Relaxed crystal structures

Be(CN)2 (P-43m), relaxed in PBE:
{"group": "P-43m", "cell": {"a": 5.36}, "sites": [["Be", "1a", 0, 0, 0], ["Be", "1b", 0.5, 0.5, 0.5], ["C", "4e", 0.1922, 0.1922, 0.1922], ["N", "4e", 0.3172, 0.3172, 0.3172]]}

MgBeF4 (Pmn21), relaxed in PBE:
{"group": "Pmn2_1", "cell": {"a": 5.817, "b": 4.755, "c": 4.629}, "sites": [["Mg", "2a", 0, 0.0487, 0.965], ["Be", "2a", 0, 0.6467, 0.3896], ["F", "2a", 0, 0.7022, 0.7154], ["F", "2a", 0, 0.3524, 0.2585], ["F", "4b", 0.2123, 0.8249, 0.2555]]}

MgBe2F6 (C2), relaxed in PBE:
{"group": "C2", "cell": {"a": 9.553, "b": 4.796, "c": 5.632, "beta": 88.43}, "sites": [["Mg", "2a", 0, 0.47, 0], ["Be", "4c", 0.2549, 0.2836, 0.3445], ["F", "4c", 0.127, 0.2619, 0.1804], ["F", "4c", 0.1091, 0.6935, 0.7902], ["F", "4c", 0.2701, 0.5962, 0.4283]]}

Mg2BeF6 (P21), relaxed in PBE:
{"group": "P2_1", "cell": {"a": 6.987, "b": 4.67, "c": 6.327, "beta": 102.96}, "sites": [["Mg", "2a", 0.1683, 0.0017, 0.9188], ["Mg", "2a", 0.17, 0, 0.4158], ["Be", "2a", 0.4134, 0.471, 0.2283], ["F", "2a", 0.3501, 0.9197, 0.7129], ["F", "2a", 0.3191, 0.7909, 0.2047], ["F", "2a", 0.3418, 0.3281, 0.0068], ["F", "2a", 0.3419, 0.3299, 0.4152], ["F", "2a", 0.0095, 0.1581, 0.1308], ["F", "2a", 0.0165, 0.1673, 0.6261]]}

MgBeCl4 (I-4), relaxed in PBE:
{"group": "I-4", "cell": {"a": 5.843, "c": 9.546}, "sites": [["Mg", "2a", 0, 0, 0], ["Be", "2c", 0, 0.5, 0.25], ["Cl", "8g", 0.1954, 0.2849, 0.1315]]}

MgBe2Cl6 (Fdd2), relaxed in PBE:
{"group": "Fdd2", "cell": {"a": 7.745, "b": 8.493, "c": 31.863}, "sites": [["Mg", "8a", 0, 0, 0], ["Be", "8a", 0, 0, 0.0924], ["Be", "8a", 0, 0, 0.175], ["Cl", "16b", 0.2094, 0.0178, 0.0541], ["Cl", "16b", -0.0176, 0.183, 0.1341], ["Cl", "16b", 0.2181, 0.0137, 0.211]]}

Be2NF (Ima2), relaxed in PBE:
{"group": "Ima2", "cell": {"a": 5.173, "b": 6.388, "c": 4.636}, "sites": [["Be", "4a", 0, 0, 0], ["Be", "4b", 0.25, 0.1488, 0.4742], ["N", "4b", 0.25, 0.115, 0.1252], ["F", "4a", 0, 0, 0.6393]]}

MgBe2Cl6 (P-4n2), relaxed in PBE:
{"group": "P-4n2", "cell": {"a": 5.687, "c": 14.942}, "sites": [["Mg", "2a", 0, 0, 0], ["Be", "4h", 0, 0.5, 0.1618], ["Cl", "8i", 0.2059, 0.2875, 0.0854], ["Cl", "4g", 0.1945, 0.6945, 0.25]]}
